Relaxed crystal structures

SnGeSe2 (Pmc21), relaxed in r2SCAN+rVV10:
{"group": "Pmc2_1", "cell": {"a": 3.951, "b": 4.58, "c": 11.187}, "sites": [["Sn", "2a", 0, 0.1354, 0], ["Ge", "2b", 0.5, 0.3762, 0.2366], ["Se", "2a", 0, 0.261, 0.7542], ["Se", "2b", 0.5, 0.2692, 0.4585]]}

SnGeSe2 (R3m), relaxed in r2SCAN+rVV10:
{"group": "R3m", "cell": {"a": 4.059, "c": 21.07}, "sites": [["Ge", "3a", 0, 0, 0], ["Sn", "3a", 0, 0, 0.5], ["Se", "3a", 0, 0, 0.7292], ["Se", "3a", 0, 0, 0.2406]]}

PbGe3Se4 (Pm), relaxed in r2SCAN+rVV10:
{"group": "Pm", "cell": {"a": 4.533, "b": 3.914, "c": 11.169, "beta": 90.09}, "sites": [["Pb", "1a", 0, 0, 0], ["Ge", "1a", 0.272, 0, 0.5054], ["Ge", "1b", 0.5339, 0.5, 0.269], ["Ge", "1b", 0.7801, 0.5, 0.7544], ["Se", "1a", 0.4147, 0, 0.7345], ["Se", "1a", 0.9054, 0, 0.2564], ["Se", "1b", 0.4469, 0.5, 0.0454], ["Se", "1b", 0.906, 0.5, 0.5361]]}

PbGe3Se4 (R3m), relaxed in r2SCAN+rVV10:
{"group": "R3m", "cell": {"a": 8.045, "c": 10.953}, "sites": [["Pb", "3a", 0, 0, 0], ["Ge", "9b", 0.502, 0.498, 0.0212], ["Se", "9b", 0.4915, 0.5085, 0.4738], ["Se", "3a", 0, 0, 0.4755]]}

GaGeSe3 (P-31m), relaxed in r2SCAN+rVV10:
{"group": "P-31m", "cell": {"a": 6.398, "c": 6.702}, "sites": [["Ga", "2c", "1/3", "2/3", 0], ["Ge", "2e", 0, 0, 0.1751], ["Se", "6k", 0.3606, 0, 0.2487]]}
